Relaxed structures from a DFT study of gaseous NiH(acac); name: (acetylacetonato)hydridonickel

They can include metastable forms and fragments. An ion may have rearranged or come apart. Learned potentials proposed many of the starting structures.

The cation of NiH(acac) (5 C, 8 H, 1 Ni and 2 O atoms, charge +1, doublet), relaxed in ωB97X-D3(BJ):
16
pbc="F F F"
Ni -0.288 -1.45 -2.024
H -1.013 -0.351 -2.529
C 2.246 1.242 -0.426
C 1.096 0.299 -0.582
O 1.131 -0.41 -1.675
C 0.093 0.202 0.397
C -1.024 -0.65 0.399
C -1.996 -0.653 1.535
O -1.305 -1.5 -0.547
H 3.188 0.681 -0.525
H 2.223 1.763 0.538
H 2.217 1.977 -1.246
H 0.2 0.857 1.261
H -2.102 -1.68 1.917
H -1.683 0.015 2.346
H -2.984 -0.342 1.16

The anion of NiH(acac) (5 C, 8 H, 1 Ni and 2 O atoms, charge -1, doublet), relaxed in ωB97X-D3(BJ):
16
pbc="F F F"
Ni -1.796 1.995 -0.571
H -2.774 3.19 -1.018
C -0.801 -1.149 2.244
C -0.691 -0.245 1.021
O -1.593 0.621 0.901
C 0.395 -0.447 0.136
C 0.613 0.323 -1.033
C 1.827 -0.008 -1.895
O -0.104 1.268 -1.441
H -0.794 -0.525 3.153
H 0.011 -1.889 2.305
H -1.769 -1.674 2.215
H 1.106 -1.243 0.367
H 2.461 0.889 -1.98
H 1.485 -0.265 -2.911
H 2.425 -0.839 -1.493
